Relaxed point defects in SiCa4N4 (P-1)

Each is one defect in a periodic cell, named by the atoms that it adds and removes. Nearby atoms may have rearranged, and its site needn't be the most stable one. Unless it was free, the lattice is the bulk crystal's, which may come from another functional.

One N vacancy (Ca32N31Si8, net moment 1 μB), relaxed in r2SCAN:
71
Lattice="-7.1679 -2.2501 -7.6104 -9.4665 5.5799 0.1939 16.232 -2.1349 -8.4186" pbc="T T T"
N 7.127 -3.174 -15.365
N 3.889 -2.061 -14.489
Si 8.355 -2.963 -14.114
N -0.603 1.063 -13.153
Ca 11.184 -3.276 -13.072
Ca 5.388 -3.304 -12.956
N 7.495 -1.891 -12.948
N 1.633 -1.95 -12.728
Ca 3.565 -0.657 -12.464
Ca -2.282 -0.686 -12.272
Ca 6.408 -0.323 -11.588
Ca 0.558 -0.348 -11.389
N 2.503 0.95 -11.124
N -3.334 0.981 -10.968
N 10.593 -2.014 -10.9
Ca -1.267 2.321 -10.938
N 4.732 -2.029 -10.687
Ca -7.104 2.277 -10.742
N -1.061 -2.063 -10.518
Si 1.634 2.006 -9.943
Si -4.222 1.986 -9.766
N 6.034 1.086 -9.621
Si -10.061 1.966 -9.558
Ca 9.517 -0.015 -9.393
N 0.21 1.087 -9.406
Ca 3.68 -0.034 -9.229
N -5.643 1.064 -9.213
Ca -2.239 -0.11 -9.122
Ca -8.068 -0.066 -8.827
Ca 12.146 -1.053 -8.66
N 2.857 2.224 -8.693
N -3.019 2.145 -8.48
Ca 6.275 -1.113 -8.428
N -8.857 2.166 -8.286
Ca -5.533 -1.204 -8.163
Ca 0.43 -1.102 -8.238
Ca 5.014 2.349 -7.821
Ca -0.872 2.277 -7.6
N 8.42 -0.992 -7.538
N 2.593 -0.99 -7.365
Ca -6.709 2.294 -7.417
Ca -12.556 2.28 -7.231
Ca 7.601 1.272 -6.983
Ca 1.78 1.273 -6.806
N 5.234 0.153 -6.639
Ca -4.147 1.256 -6.609
N -0.57 0.119 -6.393
Ca -9.94 1.216 -6.415
Si 9.656 -0.759 -6.3
N -6.434 0.075 -6.243
Si 3.816 -0.786 -6.107
Si -1.99 -0.824 -5.887
N 0.73 3.278 -5.35
N -5.115 3.216 -5.213
Ca 6.714 -1.091 -5.118
Ca 0.896 -1.123 -4.899
N 2.95 0.257 -4.932
N -10.978 3.196 -4.934
N -2.931 0.237 -4.777
Ca -0.945 1.529 -4.43
Ca -6.806 1.531 -4.232
Ca 1.936 1.857 -3.546
Ca -3.988 1.881 -3.397
N -2.037 3.135 -3.115
N -7.877 3.112 -2.88
Ca -5.817 4.586 -2.839
Ca -11.658 4.475 -2.72
N 0.189 0.139 -2.625
Si -8.769 4.138 -1.706
N -4.319 3.301 -1.391
N -7.573 4.344 -0.411
